Relaxed crystal structures

Hf3Ga2N (P4132), relaxed in r2SCAN:
{"group": "P4_132", "cell": {"a": 7.24}, "sites": [["Hf", "12d", 0.125, 0.2061, 0.4561], ["Ga", "8c", 0.0703, 0.0703, 0.0703], ["N", "4a", 0.375, 0.375, 0.375]]}

Ti3In2N (P4132), relaxed in r2SCAN:
{"group": "P4_132", "cell": {"a": 7.173}, "sites": [["Ti", "12d", 0.125, 0.2133, 0.4633], ["In", "8c", 0.0676, 0.0676, 0.0676], ["N", "4a", 0.375, 0.375, 0.375]]}

Zr3Ga2N (P4132), relaxed in r2SCAN:
{"group": "P4_132", "cell": {"a": 7.33}, "sites": [["Zr", "12d", 0.125, 0.2067, 0.4567], ["Ga", "8c", 0.0709, 0.0709, 0.0709], ["N", "4a", 0.375, 0.375, 0.375]]}

Zr3In2N (P4132), relaxed in r2SCAN:
{"group": "P4_132", "cell": {"a": 7.597}, "sites": [["Zr", "12d", 0.125, 0.2098, 0.4598], ["In", "8c", 0.0685, 0.0685, 0.0685], ["N", "4a", 0.375, 0.375, 0.375]]}
